Relaxed surfaces of AgSi2P3 (Cc)

Miller indices refer to the conventional cell with roughly a = 6.6 Å, b = 11.4 Å, c = 6.6 Å, beta = 108.8°. A slab's termination, or an adsorbate's site, needn't be the most stable one. Unless it was free, the lattice is the bulk crystal's, which may come from another functional.

A (101) slab (18 Ag, 54 P and 36 Si atoms), relaxed in r2SCAN+rVV10 with the first 36 atoms held:
108
Lattice="10.5395 0 0 0 11.4669 0 0 0 29.8037" pbc="T T F"
P 9.244 2.71 12.922
P 3.974 3.023 12.922
P 9.183 6.871 12.924
Si 2.638 8.545 12.928
Si 7.908 8.655 12.928
P 3.913 10.329 12.924
Ag 2.657 0.954 13.048
Si 7.779 0.969 13.045
Si 2.509 4.764 13.045
Ag 7.927 4.78 13.048
P 3.832 6.628 13.068
P 9.102 10.572 13.068
P 6.527 1.138 14.832
Si 10.522 2.811 14.835
Si 5.252 2.922 14.835
P 1.257 4.596 14.832
P 6.588 8.444 14.829
P 1.318 8.757 14.829
P 1.176 0.895 14.975
P 6.446 4.839 14.975
Ag 0.001 6.687 14.955
Si 5.123 6.703 14.952
Ag 5.271 10.513 14.955
Si 10.392 10.498 14.952
P 3.932 2.71 16.736
P 9.201 3.023 16.736
P 3.871 6.871 16.739
Si 7.866 8.545 16.743
Si 2.596 8.655 16.743
P 9.14 10.329 16.739
Si 2.467 0.969 16.859
Ag 7.884 0.954 16.862
Ag 2.614 4.78 16.862
Si 7.736 4.764 16.859
P 9.06 6.628 16.882
P 3.79 10.572 16.882
P 6.427 1.257 6.425
P 1.158 4.476 6.425
P 6.67 8.364 7.312
P 1.401 8.837 7.312
P 1.355 0.943 7.381
P 6.625 4.791 7.381
Ag 0.354 6.553 7.448
Ag 5.624 10.648 7.448
Si 5.701 2.718 7.754
Si 0.431 3.016 7.754
Si 5.557 6.66 8.088
Si 0.287 10.54 8.088
Ag 7.482 1.145 8.791
Ag 2.212 4.589 8.791
P 3.585 6.645 8.936
P 8.854 10.555 8.936
Si 7.873 8.544 9.136
Si 2.604 8.656 9.136
P 3.982 2.762 9.246
P 9.252 2.971 9.246
P 9.199 6.688 9.24
P 3.929 10.512 9.24
Si 2.627 0.932 9.262
Si 7.897 4.802 9.262
Ag 5.145 6.65 10.899
Ag 10.415 10.55 10.899
P 1.308 1.094 11.036
P 6.578 4.64 11.036
P 6.499 0.916 11.132
Si 5.297 2.849 11.079
Si 0.027 2.884 11.079
P 1.23 4.818 11.132
Si 10.45 6.707 11.14
P 1.324 8.493 11.063
P 6.593 8.708 11.063
Si 5.18 10.493 11.14
Si 5.199 2.757 18.603
Si 10.469 2.977 18.603
P 1.252 8.454 18.632
P 6.522 8.746 18.632
P 1.21 1.176 18.658
P 6.48 4.557 18.658
P 6.437 0.882 18.818
P 1.167 4.851 18.818
Ag 5.204 6.664 18.804
Si 10.329 6.679 18.791
Si 5.059 10.522 18.791
Ag 10.473 10.536 18.804
P 9.18 2.777 20.473
P 3.911 2.957 20.473
P 9.026 6.782 20.594
Si 2.472 8.596 20.577
Si 7.742 8.605 20.577
P 3.756 10.418 20.594
Si 7.715 0.998 20.738
Si 2.445 4.736 20.738
P 3.665 6.656 20.711
P 8.935 10.544 20.711
Ag 2.272 0.943 20.878
Ag 7.542 4.79 20.878
Si 0.422 2.531 21.853
Si 5.692 3.202 21.853
Si 5.494 6.662 21.953
Si 0.224 10.538 21.953
Ag 0.278 6.497 22.245
Ag 5.548 10.704 22.245
P 6.614 8.463 22.477
P 1.344 8.737 22.477
P 6.693 1.383 22.646
P 1.423 4.35 22.646
P 0.952 0.804 23.079
P 6.221 4.929 23.079

A (13-3) slab (18 Ag, 54 P and 36 Si atoms), relaxed in r2SCAN+rVV10 with the first 36 atoms held:
108
Lattice="11.3624 0 0 3.8312 10.8002 0 0 0 29.6347" pbc="T T F"
Ag 9.23 3.276 12.847
P 7.338 7.525 12.835
Ag 13.041 8.674 12.849
P 7.191 1.954 12.91
P 3.471 2.141 12.864
Si 5.334 3.286 12.949
Si 1.675 3.398 12.894
Si 9.328 8.72 12.949
P 11.261 1.903 12.989
P 3.677 7.282 13.043
P 11.062 7.267 12.97
Si 5.37 8.667 12.962
Ag 3.583 0.563 14.726
P 13.054 4.812 14.713
Ag 7.395 5.96 14.728
P 13.019 10.228 14.743
Si 11.05 0.573 14.827
Si 7.391 0.685 14.773
P 5.416 4.554 14.848
Si 3.681 6.007 14.827
Si 11.086 5.954 14.84
P 5.376 10.04 14.788
P 9.393 4.569 14.922
P 9.446 9.99 14.867
P 7.408 2.098 16.591
Ag 1.748 3.247 16.606
P 7.372 7.514 16.621
Ag 13.131 8.65 16.604
P 11.132 1.841 16.726
Si 5.44 3.24 16.719
Si 9.398 3.293 16.705
P 3.8 7.276 16.745
P 11.092 7.327 16.666
Si 9.235 8.66 16.705
Si 5.576 8.772 16.651
P 3.747 1.856 16.8
P 9.23 5.107 6.638
P 8.951 10.401 6.836
P 12.545 9.812 7.089
P 5.684 4.404 7.236
P 12.732 4.39 7.169
P 5.552 10.059 7.354
Ag 10.807 0.226 7.58
Ag 3.521 5.552 7.612
Si 11.028 5.601 7.797
Si 6.955 0.071 7.878
Si 7.452 5.559 7.852
Si 3.463 0.395 8.052
Ag 9.143 3.669 8.827
Ag 9.205 8.919 8.909
P 3.438 7.541 8.977
Si 13.01 8.833 9.018
P 3.464 2.338 9.095
Si 5.263 8.752 9.107
P 11.038 2.017 9.236
Si 1.415 3.398 9.151
Si 5.508 3.373 9.17
P 7.209 7.399 9.177
P 7.214 1.856 9.256
P 11.163 7.341 9.276
Ag 3.511 0.65 10.863
Ag 3.51 6.043 10.924
P 13.027 10.181 10.949
Si 11.113 0.659 11.039
P 12.839 4.679 11.046
P 9.102 4.827 10.997
Si 7.33 6.14 11.038
Si 7.262 0.576 11.125
P 5.55 4.65 11.095
Si 10.978 5.997 11.092
P 5.342 9.981 11.067
P 9.361 10.017 11.154
Ag 7.479 0.539 18.469
Si 3.732 0.557 18.543
Si 11.285 6.039 18.543
P 5.574 10.186 18.495
Si 11.173 0.589 18.616
P 9.508 4.527 18.626
P 5.459 4.561 18.565
P 1.752 4.787 18.553
Si 3.626 5.959 18.57
P 9.328 9.933 18.586
P 13.333 9.973 18.65
Ag 7.482 6.021 18.655
P 3.705 1.823 20.427
P 7.482 2.006 20.417
Si 5.627 3.171 20.399
P 3.698 7.289 20.425
P 11.286 7.463 20.363
P 11.293 1.944 20.475
Si 9.312 3.238 20.53
Si 9.378 8.696 20.521
Si 13.238 8.726 20.474
P 7.459 7.517 20.621
Ag 1.888 3.663 20.796
Ag 5.539 9.06 20.764
Si 7.519 5.544 21.495
Si 11.357 0.074 21.82
Si 3.651 0.113 21.889
Si 3.526 5.54 21.88
Ag 7.578 0.176 22.008
Ag 11.463 5.705 22.077
P 5.569 4.567 22.165
P 9.287 4.539 22.313
P 13.455 9.672 22.49
P 9.278 9.791 22.456
P 5.638 10.347 22.971
P 2.073 4.728 23.157
